Relaxed point defects in KNaTa2O6 (R3m)

Each is one defect in a periodic cell, named by the atoms that it adds and removes. Nearby atoms may have rearranged, and its site needn't be the most stable one. Unless it was free, the lattice is the bulk crystal's, which may come from another functional.

One K vacancy (K12Na13O78Ta26, charge -1), relaxed in r2SCAN:
129
Lattice="11.224 -3.2401 4.5862 8.418 1.62 -9.1725 2.806 8.1002 9.1725" pbc="T T T"
O 9.823 2.437 -6.874
Ta 8.417 1.615 -5.752
O 7.012 0.813 -4.595
O 9.823 0.818 -4.601
O 12.621 0.816 -4.595
O 15.433 0.819 -4.602
K 11.224 3.24 -4.587
O 8.414 3.259 -4.619
Ta 11.219 0.002 -3.432
Ta 16.864 -0.028 -3.44
Ta 8.418 4.853 -3.428
O 12.617 -0.817 -2.308
O 15.426 -0.815 -2.31
O 18.216 -0.82 -2.288
O 5.605 1.618 -2.297
O 11.219 1.622 -2.297
O 16.831 1.616 -2.299
O 7.01 4.046 -2.307
O 9.818 4.041 -2.306
O 12.625 4.049 -2.311
Na 8.429 1.614 -2.22
Na 14.053 1.606 -2.22
Na 11.24 6.482 -2.209
Ta 14.03 -1.625 -1.138
Ta 5.609 3.228 -1.128
Ta 11.228 3.244 -1.132
Ta 16.834 3.224 -1.141
O 15.437 -2.426 -0.016
O 2.829 0.023 -0.036
K 5.61 -0.004 0.003
O 8.417 0.018 -0.039
K 11.226 -0.004 0.002
O 14.028 0.019 -0.033
K 16.837 -0.005 0.002
O 4.208 2.435 -0.006
O 7.023 2.433 -0.015
O 9.82 2.433 -0.011
O 12.634 2.436 -0.016
O 15.428 2.432 -0.008
O 18.243 2.434 -0.016
K 8.42 4.86 -0.001
O 11.223 4.881 -0.033
K 14.032 4.86 0.001
O 16.833 4.876 -0.039
O 9.816 7.28 -0.018
O 12.639 7.273 -0.007
Ta 11.227 6.514 1.146
Ta 2.777 1.596 1.151
Ta 8.427 1.606 1.16
Ta 14.025 1.609 1.164
Ta 16.837 6.471 1.154
O 11.228 -1.609 2.268
O 4.2 0.798 2.281
O 7.012 0.807 2.274
O 9.817 0.797 2.281
O 12.621 0.808 2.279
O 15.427 0.799 2.282
O 2.802 3.24 2.289
O 8.412 3.237 2.284
O 14.025 3.239 2.288
O 19.641 3.239 2.286
O 7.007 5.661 2.277
O 9.817 5.671 2.273
O 12.616 5.661 2.279
O 15.424 5.668 2.276
O 18.227 5.656 2.277
O 11.225 8.086 2.309
Na 8.435 -1.649 2.407
Na 14.034 -1.635 2.381
Na 5.614 3.228 2.369
Na 11.235 3.231 2.371
Na 16.86 3.237 2.371
Na 8.436 8.098 2.368
Na 14.04 8.1 2.369
Ta 8.425 4.859 3.44
Ta 14.024 4.86 3.444
Ta 5.614 -0.004 3.451
Ta 11.226 -0.047 3.463
Ta 19.674 4.869 3.457
O 11.22 1.636 4.549
O 16.835 1.64 4.55
O 8.416 6.498 4.549
O 19.609 6.504 4.542
O 9.803 -0.79 4.576
O 12.647 -0.782 4.575
O 5.61 1.645 4.551
K 8.416 1.615 4.587
K 14.03 1.617 4.59
O 4.215 4.057 4.571
O 7.015 4.057 4.573
O 9.823 4.055 4.568
O 12.623 4.055 4.577
O 15.434 4.058 4.567
O 18.238 4.057 4.575
K 5.611 6.48 4.588
K 11.222 6.479 4.589
O 14.027 6.502 4.551
K 16.836 6.481 4.586
Ta 5.616 3.244 5.745
Ta 11.223 3.224 5.736
Ta 16.841 3.241 5.734
Ta 8.42 8.092 5.745
O 4.213 7.265 6.849
O 7.009 2.419 6.864
O 9.815 2.424 6.861
O 12.618 2.419 6.864
O 15.431 2.43 6.859
O 5.609 4.86 6.874
O 11.216 4.854 6.871
O 16.83 4.859 6.871
O 7.012 7.287 6.861
O 9.817 7.278 6.868
O 12.622 7.287 6.861
Na 11.237 -0.018 6.955
Na 8.425 4.858 6.962
Na 14.042 4.853 6.97
Ta 14.033 1.615 8.033
Ta 5.588 6.493 8.05
Ta 11.232 6.466 8.039
O 14.027 3.257 9.138
O 12.624 0.814 9.162
K 11.224 3.236 9.174
O 7.019 5.676 9.157
O 9.82 5.673 9.162
O 12.635 5.674 9.154
O 15.432 5.672 9.162
Ta 14.035 4.851 10.363
O 12.605 4.05 11.427
O 8.412 6.477 11.46
